Relaxed structures: P63/mmc Cr2AlC(0001) on I4/mmm SnF4(001)

12 cells of Cr2AlC(0001) on 5 of SnF4(001), with [11-20] along [110]; the film is strained by +1.8% and −2.1% in the plane and −0.1% along its normal. The learned potential PET-MAD placed the film on the substrate, for up to three pairs of terminations. DFT then relaxed up to 6 Å on each side of the interface, with the rest of the substrate held and the rest of the film rigid, and the same atoms of each slab alone.

The interface (24 Al, 24 C, 48 Cr, 100 F and 25 Sn atoms), relaxed in r2SCAN+rVV10:
221
Lattice="4.0647 4.0647 0 -12.1941 8.1294 0 0 0 44.8" pbc="T T F"
F -4.076 4.065 6.615
F -0.011 4.065 6.615
F 4.053 4.065 6.615
F -8.141 8.13 6.615
F -4.076 8.13 6.615
F -0.002 2.03 8.478
Sn -4.068 4.061 8.492
F -2.037 4.061 8.478
Sn -0.004 4.061 8.492
F 2.028 4.061 8.478
Sn 4.061 4.061 8.492
F -8.131 6.095 8.478
F -4.066 6.095 8.478
F -0.002 6.095 8.478
F -10.166 8.126 8.478
Sn -8.133 8.126 8.492
F -6.101 8.126 8.478
Sn -4.068 8.126 8.492
F -2.037 8.126 8.478
F -8.131 10.159 8.478
F -0.004 0.002 10.383
F -4.069 4.067 10.383
F -0.004 4.067 10.383
F -8.133 8.132 10.383
F -4.069 8.132 10.383
F -2.034 2.034 10.516
F 2.03 2.034 10.516
F -6.099 6.099 10.516
F -2.034 6.099 10.516
F -6.099 10.163 10.516
Sn -2.032 2.032 12.407
F 0 2.032 12.407
Sn 2.032 2.032 12.407
F -6.097 4.065 12.407
F -2.032 4.065 12.407
F 2.032 4.065 12.407
F -8.129 6.097 12.407
Sn -6.097 6.097 12.407
F -4.065 6.097 12.407
Sn -2.032 6.097 12.407
F 0 6.097 12.407
F -10.162 8.129 12.407
F -6.097 8.129 12.407
F -8.129 10.162 12.407
Sn -6.097 10.162 12.407
F 0 0 14.31
F -2.032 2.032 14.307
F 2.032 2.032 14.307
F -4.065 4.065 14.31
F 0 4.065 14.31
F -6.097 6.097 14.307
F -2.032 6.097 14.307
F -8.129 8.129 14.31
F -4.065 8.129 14.31
F -6.097 10.162 14.307
Sn 0 0 16.21
F 0 2.032 16.21
F -6.097 4.065 16.21
Sn -4.065 4.065 16.21
F -2.032 4.065 16.21
Sn 0 4.065 16.21
F 2.032 4.065 16.21
F -8.129 6.097 16.21
F -4.065 6.097 16.21
F 0 6.097 16.21
F -10.162 8.129 16.21
Sn -8.129 8.129 16.21
F -6.097 8.129 16.21
Sn -4.065 8.129 16.21
F -8.129 10.162 16.21
F 0 0 18.11
F -2.032 2.032 18.113
F 2.032 2.032 18.113
F -4.065 4.065 18.11
F 0 4.065 18.11
F -6.097 6.097 18.113
F -2.032 6.097 18.113
F -8.129 8.129 18.11
F -4.065 8.129 18.11
F -6.097 10.162 18.113
Sn -2.032 2.032 20.013
F 0 2.032 20.013
Sn 2.032 2.032 20.013
F -6.097 4.065 20.013
F -2.032 4.065 20.013
F 2.032 4.065 20.013
F -8.129 6.097 20.013
Sn -6.097 6.097 20.013
F -4.065 6.097 20.013
Sn -2.032 6.097 20.013
F 0 6.097 20.013
F -10.162 8.129 20.013
F -6.097 8.129 20.013
F -8.129 10.162 20.013
Sn -6.097 10.162 20.013
F -0.081 4.003 21.641
F -2.263 1.818 21.947
F -6.045 6.149 21.901
F -1.824 6.165 21.902
F -8.037 8.208 21.884
F -3.976 8.389 21.871
F -6.111 10.203 21.927
F -10.008 10.295 21.913
F -11.986 8.328 22.368
F -3.763 4.269 22.492
Sn 0.36 4.583 23.386
Sn -7.833 9.377 23.424
Sn -3.853 8.649 23.751
F 0.188 2.612 23.92
F -3.68 6.679 23.961
F 2.141 4.261 24.118
F -5.968 4.674 24.125
F -5.81 8.392 24.053
F -9.743 8.64 24.115
F -1.451 4.591 24.177
Sn 0.379 0.52 24.298
F 0.537 6.327 24.271
F -8.071 6.436 24.258
Sn -3.747 4.571 24.402
F -3.883 8.387 25.914
F -1.458 6.8 26.007
F 0.456 4.017 26.29
F -9.418 10.751 26.337
F -8.35 8.328 26.419
F -6.268 10.566 26.353
Al 1.968 3.889 27.508
Al -3.418 5.121 27.576
Al -6.069 5.945 27.579
Al -8.872 6.61 27.615
Al -1.35 7.235 27.639
Al -4.153 7.901 27.581
Al -6.839 8.485 27.64
Al -9.477 9.369 27.636
Al -0.117 1.708 27.655
Al -2.581 2.498 27.651
Al -0.684 4.422 27.679
Al -7.384 11.315 27.704
Cr 1.523 2.308 29.599
Cr -3.849 3.631 29.612
Cr 3.566 4.311 29.647
Cr 0.891 5.017 29.625
Cr -1.832 5.655 29.586
Cr -4.526 6.35 29.627
Cr -7.248 7.011 29.637
Cr -9.947 7.726 29.616
Cr -2.504 8.394 29.568
Cr -5.221 9.052 29.574
Cr -7.92 9.744 29.593
Cr -1.137 2.958 29.703
C -1.609 1.383 30.735
C 0.434 3.433 30.721
C -2.283 4.097 30.716
C -4.991 4.772 30.677
C -7.708 5.441 30.675
C -0.255 6.126 30.687
C -2.95 6.809 30.668
C -5.669 7.482 30.69
C -8.373 8.165 30.692
C -11.094 8.842 30.686
C -6.34 10.196 30.675
C -9.068 10.86 30.684
Cr -1.391 7.265 31.743
Cr -4.086 7.941 31.744
Cr -0.019 1.833 31.784
Cr -2.75 2.525 31.782
Cr 2.004 3.866 31.769
Cr -0.707 4.571 31.778
Cr -3.414 5.233 31.759
Cr -6.121 5.898 31.755
Cr -8.837 6.577 31.754
Cr -6.796 8.619 31.751
Cr -9.512 9.298 31.751
Cr -7.477 11.32 31.755
Al 1.537 2.31 33.837
Al -1.173 2.988 33.837
Al -3.883 3.665 33.837
Al 3.569 4.342 33.837
Al 0.859 5.02 33.837
Al -1.851 5.697 33.837
Al -4.56 6.375 33.837
Al -7.27 7.052 33.837
Al -9.98 7.73 33.837
Al -2.528 8.407 33.837
Al -5.238 9.085 33.837
Al -7.948 9.762 33.837
Cr -0.031 1.851 35.94
Cr -2.741 2.528 35.94
Cr 2.001 3.883 35.94
Cr -0.709 4.561 35.94
Cr -3.418 5.238 35.94
Cr -6.128 5.916 35.94
Cr -8.838 6.593 35.94
Cr -1.386 7.27 35.94
Cr -4.096 7.948 35.94
Cr -6.806 8.625 35.94
Cr -9.515 9.303 35.94
Cr -7.483 11.335 35.94
C -1.608 1.393 37.036
C 0.425 3.425 37.036
C -2.285 4.103 37.036
C -4.995 4.78 37.036
C -7.705 5.458 37.036
C -0.253 6.135 37.036
C -2.963 6.812 37.036
C -5.673 7.49 37.036
C -8.382 8.167 37.036
C -11.092 8.845 37.036
C -6.35 10.2 37.036
C -9.06 10.877 37.036
Cr 1.561 2.289 38.051
Cr -1.149 2.966 38.051
Cr -3.858 3.644 38.051
Cr 3.594 4.321 38.051
Cr 0.884 4.999 38.051
Cr -1.826 5.676 38.051
Cr -4.536 6.354 38.051
Cr -7.246 7.031 38.051
Cr -9.955 7.709 38.051
Cr -2.504 8.386 38.051
Cr -5.213 9.063 38.051
Cr -7.923 9.741 38.051

The strained slab of P63/mmc Cr2AlC(0001) alone (24 Al, 24 C and 48 Cr atoms), relaxed in r2SCAN+rVV10:
96
Lattice="4.0647 4.0647 0 -12.1941 8.1294 0 0 0 24" pbc="T T F"
Al 0.072 1.991 6.819
Al -2.639 2.667 6.818
Al 2.105 4.023 6.819
Al -0.606 4.699 6.818
Al -3.315 5.378 6.819
Al -6.026 6.054 6.818
Al -8.735 6.733 6.819
Al -1.283 7.41 6.819
Al -3.994 8.087 6.818
Al -6.702 8.765 6.819
Al -9.413 9.441 6.818
Al -7.381 11.474 6.818
Cr -0.386 0.417 8.886
Cr 1.647 2.449 8.886
Cr -1.063 3.126 8.886
Cr -3.773 3.804 8.886
Cr -6.483 4.481 8.886
Cr 0.969 5.159 8.886
Cr -1.741 5.837 8.886
Cr -4.451 6.514 8.886
Cr -7.16 7.191 8.886
Cr -9.87 7.869 8.886
Cr -5.128 9.224 8.886
Cr -7.838 9.901 8.886
C -1.519 1.549 9.959
C 0.514 3.582 9.959
C -2.196 4.259 9.959
C -4.906 4.936 9.959
C -7.616 5.614 9.959
C -0.164 6.291 9.959
C -2.873 6.969 9.959
C -5.583 7.646 9.959
C -8.293 8.324 9.959
C -11.003 9.001 9.959
C -6.261 10.356 9.959
C -8.97 11.034 9.959
Cr 0.059 2.004 11.026
Cr -2.651 2.681 11.026
Cr 2.091 4.036 11.026
Cr -0.619 4.713 11.026
Cr -3.329 5.391 11.026
Cr -6.038 6.068 11.026
Cr -8.748 6.746 11.026
Cr -1.296 7.423 11.026
Cr -4.006 8.101 11.026
Cr -6.716 8.778 11.026
Cr -9.425 9.456 11.026
Cr -7.393 11.488 11.026
Al -0.409 0.439 13.103
Al 1.623 2.472 13.103
Al -1.086 3.149 13.103
Al -3.796 3.826 13.103
Al -6.506 4.504 13.103
Al 0.946 5.181 13.103
Al -1.764 5.859 13.103
Al -4.474 6.536 13.103
Al -7.183 7.214 13.103
Al -9.893 7.891 13.103
Al -5.151 9.246 13.103
Al -7.861 9.924 13.103
Cr 0.056 2.012 15.206
Cr -2.654 2.69 15.206
Cr 2.088 4.045 15.206
Cr -0.622 4.722 15.206
Cr -3.332 5.399 15.206
Cr -6.041 6.077 15.206
Cr -8.751 6.754 15.206
Cr -1.299 7.432 15.206
Cr -4.009 8.109 15.206
Cr -6.719 8.787 15.206
Cr -9.428 9.464 15.206
Cr -7.396 11.497 15.206
C -1.521 1.554 16.302
C 0.511 3.587 16.302
C -2.198 4.264 16.302
C -4.908 4.942 16.302
C -7.618 5.619 16.302
C -0.166 6.296 16.302
C -2.876 6.974 16.302
C -5.586 7.651 16.302
C -8.295 8.329 16.302
C -11.005 9.006 16.302
C -6.263 10.361 16.302
C -8.973 11.039 16.302
Cr -0.384 0.418 17.317
Cr 1.648 2.451 17.317
Cr -1.062 3.128 17.317
Cr -3.772 3.805 17.317
Cr -6.481 4.483 17.317
Cr 0.971 5.16 17.317
Cr -1.739 5.838 17.317
Cr -4.449 6.515 17.317
Cr -7.159 7.193 17.317
Cr -9.868 7.87 17.317
Cr -5.126 9.225 17.317
Cr -7.836 9.902 17.317

The interface (24 Al, 24 C, 48 Cr, 100 F and 25 Sn atoms), relaxed in r2SCAN+rVV10:
221
Lattice="4.0647 4.0647 0 -12.1941 8.1294 0 0 0 46.08" pbc="T T F"
F -4.076 4.065 7.116
F -0.011 4.065 7.116
F 4.053 4.065 7.116
F -8.141 8.13 7.116
F -4.076 8.13 7.116
F -0.002 2.03 8.978
Sn -4.068 4.061 8.993
F -2.037 4.061 8.978
Sn -0.004 4.061 8.993
F 2.028 4.061 8.978
Sn 4.061 4.061 8.993
F -8.131 6.095 8.978
F -4.066 6.095 8.978
F -0.002 6.095 8.978
F -10.166 8.126 8.978
Sn -8.133 8.126 8.993
F -6.101 8.126 8.978
Sn -4.068 8.126 8.993
F -2.037 8.126 8.978
F -8.131 10.159 8.978
F -0.004 0.002 10.883
F -4.069 4.067 10.883
F -0.004 4.067 10.883
F -8.133 8.132 10.883
F -4.069 8.132 10.883
F -2.034 2.034 11.016
F 2.03 2.034 11.016
F -6.099 6.099 11.016
F -2.034 6.099 11.016
F -6.099 10.163 11.016
Sn -2.032 2.032 12.907
F 0 2.032 12.907
Sn 2.032 2.032 12.907
F -6.097 4.065 12.907
F -2.032 4.065 12.907
F 2.032 4.065 12.907
F -8.129 6.097 12.907
Sn -6.097 6.097 12.907
F -4.065 6.097 12.907
Sn -2.032 6.097 12.907
F 0 6.097 12.907
F -10.162 8.129 12.907
F -6.097 8.129 12.907
F -8.129 10.162 12.907
Sn -6.097 10.162 12.907
F 0 0 14.81
F -2.032 2.032 14.808
F 2.032 2.032 14.808
F -4.065 4.065 14.81
F 0 4.065 14.81
F -6.097 6.097 14.808
F -2.032 6.097 14.808
F -8.129 8.129 14.81
F -4.065 8.129 14.81
F -6.097 10.162 14.808
Sn 0 0 16.71
F 0 2.032 16.71
F -6.097 4.065 16.71
Sn -4.065 4.065 16.71
F -2.032 4.065 16.71
Sn 0 4.065 16.71
F 2.032 4.065 16.71
F -8.129 6.097 16.71
F -4.065 6.097 16.71
F 0 6.097 16.71
F -10.162 8.129 16.71
Sn -8.129 8.129 16.71
F -6.097 8.129 16.71
Sn -4.065 8.129 16.71
F -8.129 10.162 16.71
F 0 0 18.611
F -2.032 2.032 18.613
F 2.032 2.032 18.613
F -4.065 4.065 18.611
F 0 4.065 18.611
F -6.097 6.097 18.613
F -2.032 6.097 18.613
F -8.129 8.129 18.611
F -4.065 8.129 18.611
F -6.097 10.162 18.613
Sn -2.032 2.032 20.514
F 0 2.032 20.514
Sn 2.032 2.032 20.514
F -6.097 4.065 20.514
F -2.032 4.065 20.514
F 2.032 4.065 20.514
F -8.129 6.097 20.514
Sn -6.097 6.097 20.514
F -4.065 6.097 20.514
Sn -2.032 6.097 20.514
F 0 6.097 20.514
F -10.162 8.129 20.514
F -6.097 8.129 20.514
F -8.129 10.162 20.514
Sn -6.097 10.162 20.514
F -8.215 8.052 22.194
F -4.291 3.911 22.264
F -1.937 2.154 22.408
F -2.121 5.933 22.423
F -6.017 6.3 22.413
F -9.957 10.201 22.399
F -6.28 9.855 22.487
F -3.727 8.328 22.625
F 0.486 4.106 22.677
F -11.587 8.254 23.574
Sn -7.467 8.6 23.853
Sn -3.46 4.394 24.008
F -7.801 6.597 24.386
F -5.609 8.12 24.518
Sn -3.543 8.617 24.499
Sn 0.69 4.298 24.561
F 0.393 6.246 24.702
F -9.244 8.699 24.733
F -1.203 3.984 24.858
F -5.713 4.852 24.86
F -7.046 10.194 24.942
F 2.593 4.474 25.026
F 0.957 2.383 25.118
F -3.355 6.826 25.223
Sn -11.348 8.365 25.477
F -4.062 9.166 26.359
F 0.593 4.492 26.723
F -1.35 2.352 26.924
F -3.511 4.488 26.869
F -7.965 8.96 26.888
Cr -11.192 8.17 28.214
Cr 0.252 2.759 28.278
Cr -2.389 3.42 28.309
Cr -4.973 4.152 28.305
Cr 2.351 4.854 28.279
Cr -3.107 6.024 28.291
Cr -5.777 6.82 28.342
Cr -8.417 7.602 28.329
Cr -3.75 8.865 28.265
Cr -6.56 9.452 28.322
Cr -9.1 10.139 28.286
Cr -0.315 5.427 28.356
C -2.582 7.693 29.135
C 1.46 1.619 29.226
C 3.488 3.645 29.227
C -10.05 7.025 29.209
C 0.811 4.299 29.34
C -1.918 4.998 29.339
C -7.356 6.352 29.298
C -5.305 8.401 29.295
C -1.244 2.288 29.405
C -3.954 2.959 29.354
C -4.645 5.694 29.381
C -8.04 9.085 29.466
Cr -0.097 1.14 30.369
Cr 1.927 3.179 30.363
Cr -0.784 3.871 30.42
Cr -6.243 5.19 30.37
Cr 1.241 5.889 30.424
Cr -1.5 6.604 30.361
Cr -4.144 7.29 30.369
Cr -6.876 7.923 30.442
Cr -9.654 8.598 30.387
Cr -4.873 9.979 30.357
Cr -7.554 10.697 30.385
Cr -3.503 4.552 30.454
Al 0.369 2.713 32.476
Al -2.348 3.395 32.499
Al -5.083 4.071 32.483
Al 2.399 4.741 32.477
Al -0.331 5.441 32.493
Al -3.023 6.13 32.484
Al -5.722 6.77 32.478
Al -8.464 7.456 32.477
Al -11.165 8.146 32.5
Al -3.717 8.83 32.475
Al -6.409 9.511 32.477
Al -9.123 10.169 32.474
Cr -0.111 1.16 34.559
Cr 1.921 3.192 34.559
Cr -0.789 3.869 34.559
Cr -3.499 4.547 34.559
Cr -6.208 5.224 34.559
Cr 1.244 5.902 34.559
Cr -1.466 6.579 34.559
Cr -4.176 7.257 34.559
Cr -6.886 7.934 34.559
Cr -9.595 8.612 34.559
Cr -4.853 9.966 34.559
Cr -7.563 10.644 34.559
C 1.461 1.619 35.642
C -1.248 2.297 35.642
C -3.958 2.974 35.642
C 3.494 3.651 35.642
C 0.784 4.329 35.642
C -1.926 5.006 35.642
C -4.636 5.684 35.642
C -7.345 6.361 35.642
C -10.055 7.039 35.642
C -2.603 7.716 35.642
C -5.313 8.394 35.642
C -8.023 9.071 35.642
Cr 0.327 2.753 36.702
Cr -2.383 3.43 36.702
Cr -5.093 4.108 36.702
Cr 2.359 4.785 36.702
Cr -0.351 5.463 36.702
Cr -3.061 6.14 36.702
Cr -5.771 6.817 36.702
Cr -8.48 7.495 36.702
Cr -11.19 8.172 36.702
Cr -3.738 8.85 36.702
Cr -6.448 9.527 36.702
Cr -9.158 10.205 36.702
Al -0.129 1.178 38.874
Al 1.903 3.211 38.874
Al -0.807 3.888 38.874
Al -3.517 4.565 38.874
Al -6.226 5.243 38.874
Al 1.226 5.92 38.874
Al -1.484 6.598 38.874
Al -4.194 7.275 38.874
Al -6.904 7.953 38.874
Al -9.614 8.63 38.874
Al -4.871 9.985 38.874
Al -7.581 10.662 38.874

The strained slab of P63/mmc Cr2AlC(0001) alone (24 Al, 24 C and 48 Cr atoms), relaxed in r2SCAN+rVV10:
96
Lattice="4.0647 4.0647 0 -12.1941 8.1294 0 0 0 24" pbc="T T F"
Cr 0.322 2.842 6.743
Cr -2.388 3.519 6.743
Cr -5.098 4.197 6.743
Cr 2.354 4.874 6.743
Cr -0.356 5.551 6.743
Cr -3.065 6.229 6.743
Cr -5.775 6.906 6.743
Cr -8.485 7.584 6.743
Cr -11.195 8.261 6.743
Cr -3.743 8.939 6.743
Cr -6.453 9.616 6.743
Cr -9.162 10.294 6.743
C 1.456 1.707 7.751
C -1.254 2.385 7.751
C -3.963 3.062 7.751
C 3.489 3.739 7.751
C 0.779 4.417 7.751
C -1.931 5.094 7.751
C -4.641 5.772 7.751
C -7.351 6.449 7.751
C -10.06 7.127 7.751
C -2.608 7.804 7.751
C -5.318 8.482 7.751
C -8.028 9.159 7.751
Cr -0.124 1.254 8.84
Cr -2.833 1.932 8.84
Cr 1.909 3.286 8.84
Cr -0.801 3.964 8.84
Cr -3.511 4.641 8.84
Cr -6.221 5.319 8.84
Cr -8.93 5.996 8.84
Cr -1.478 6.674 8.84
Cr -4.188 7.351 8.84
Cr -6.898 8.029 8.84
Cr -9.608 8.706 8.84
Cr -7.575 10.738 8.84
Al 0.349 2.814 10.922
Al -2.361 3.492 10.922
Al -5.071 4.169 10.922
Al 2.381 4.847 10.922
Al -0.329 5.524 10.922
Al -3.039 6.202 10.922
Al -5.749 6.879 10.922
Al -8.458 7.557 10.922
Al -11.168 8.234 10.922
Al -3.716 8.912 10.922
Al -6.426 9.589 10.922
Al -9.136 10.266 10.922
Cr -0.12 1.252 12.998
Cr -2.829 1.929 12.998
Cr 1.913 3.284 12.998
Cr -0.797 3.961 12.998
Cr -3.507 4.639 12.998
Cr -6.217 5.316 12.998
Cr -8.926 5.994 12.998
Cr -1.474 6.671 12.998
Cr -4.184 7.349 12.998
Cr -6.894 8.026 12.998
Cr -9.604 8.704 12.998
Cr -7.571 10.736 12.998
C 1.453 1.711 14.081
C -1.257 2.389 14.081
C -3.967 3.066 14.081
C 3.486 3.743 14.081
C 0.776 4.421 14.081
C -1.934 5.098 14.081
C -4.644 5.776 14.081
C -7.354 6.453 14.081
C -10.063 7.131 14.081
C -2.612 7.808 14.081
C -5.321 8.486 14.081
C -8.031 9.163 14.081
Cr 0.318 2.845 15.141
Cr -2.392 3.522 15.141
Cr -5.101 4.199 15.141
Cr 2.351 4.877 15.141
Cr -0.359 5.554 15.141
Cr -3.069 6.232 15.141
Cr -5.779 6.909 15.141
Cr -8.489 7.587 15.141
Cr -11.198 8.264 15.141
Cr -3.746 8.942 15.141
Cr -6.456 9.619 15.141
Cr -9.166 10.296 15.141
Al -0.138 1.27 17.313
Al -2.847 1.948 17.313
Al 1.895 3.302 17.313
Al -0.815 3.98 17.313
Al -3.525 4.657 17.313
Al -6.235 5.335 17.313
Al -8.944 6.012 17.313
Al -1.492 6.69 17.313
Al -4.202 7.367 17.313
Al -6.912 8.045 17.313
Al -9.622 8.722 17.313
Al -7.589 10.754 17.313
